Relaxed structures: In0.625Ga0.375As/AlAs0.75Sb0.25 on InP(001)

Each layer is strained to the substrate's lattice, and an alloy is one quasirandom cell.

A superlattice of the two layers (Al24As42Ga7In17Sb6), relaxed in r2SCAN:
96
Lattice="8.3226 0 0 0 8.3226 0 0 0 34.9712" pbc="T T T"
In 0.004 4.15 0.639
In 0.038 0.01 0.695
Ga 4.159 4.071 0.682
In 4.126 0.094 0.792
As 2.178 4.13 2.138
As 6.146 4.129 2.108
As 2.052 0.015 2.343
As 6.27 0.013 2.254
In 6.203 6.189 3.724
In 2.1 2.137 3.838
In 6.23 2.119 3.769
In 2.125 6.174 3.79
As 8.295 2.19 5.338
As 8.295 6.121 5.283
As 4.197 2.08 5.407
As 4.196 6.235 5.396
Ga 4.199 4.16 6.747
Ga 8.275 4.169 6.751
Ga 4.206 8.318 6.757
In 8.277 8.303 6.752
As 2.079 4.164 8.011
As 2.188 8.317 8.12
As 6.232 4.164 8.184
As 6.131 8.317 8.295
In 2.116 2.119 9.616
Ga 6.199 2.121 9.614
In 2.118 6.2 9.623
Ga 6.198 6.199 9.618
As 8.218 2.087 11.002
As 8.218 6.233 11.002
As 4.262 2.197 11.129
As 4.263 6.123 11.129
Ga 4.214 4.163 12.61
In 8.29 4.161 12.585
In 4.218 8.319 12.562
In 8.26 8.321 12.559
As 2.183 4.166 14.014
As 2.08 8.316 14.038
As 6.156 4.166 14.106
As 6.238 8.316 14.19
In 2.117 2.071 15.596
In 2.101 6.251 15.617
In 6.211 2.103 15.699
In 6.224 6.217 15.72
As 0.036 2.075 17.18
As 0.035 6.249 17.235
As 4.129 2.064 17.275
As 4.127 6.26 17.281
Al 0.099 4.136 18.511
Al 0.01 0.029 18.566
Al 4.157 0.002 18.645
Al 4.058 4.161 18.571
As 2.054 0.022 19.962
As 6.276 0.029 19.991
As 2.053 4.138 19.983
Sb 6.266 4.146 20.007
Al 1.988 6.25 21.28
Al 2.067 2.069 21.369
Al 6.368 6.353 21.429
Al 6.256 1.984 21.511
As 0.057 2.063 22.818
As 4.107 2.06 22.797
As 0.073 6.261 22.821
Sb 4.123 6.257 22.802
Al 0.125 0.007 24.199
Al 4.052 4.056 24.25
Al 0.108 4.156 24.178
Al 4.036 0.101 24.274
As 2.06 0.017 25.703
Sb 6.259 0.016 25.686
As 2.061 4.147 25.698
Sb 6.259 4.147 25.688
Al 2.063 2.066 27.079
Al 2.079 6.26 27.058
Al 6.258 2.08 27.281
Al 6.242 6.245 27.255
As 0.064 2.06 28.529
As 4.1 2.067 28.516
As 0.061 6.268 28.525
As 4.099 6.263 28.514
Al 0.123 4.151 29.825
Al 4.034 4.166 29.839
Al 0.037 0.019 29.927
Al 4.125 0.004 29.914
As 2.086 0.02 31.322
As 6.238 0.03 31.261
As 2.067 4.148 31.307
Sb 6.249 4.155 31.256
Al 2.006 6.242 32.631
Al 2.092 2.087 32.711
Al 6.33 6.352 32.69
Al 6.224 1.998 32.767
As 0.014 2.055 34.041
As 4.142 2.136 34.128
Sb 4.149 6.195 34.147
As 0.024 6.269 34.058
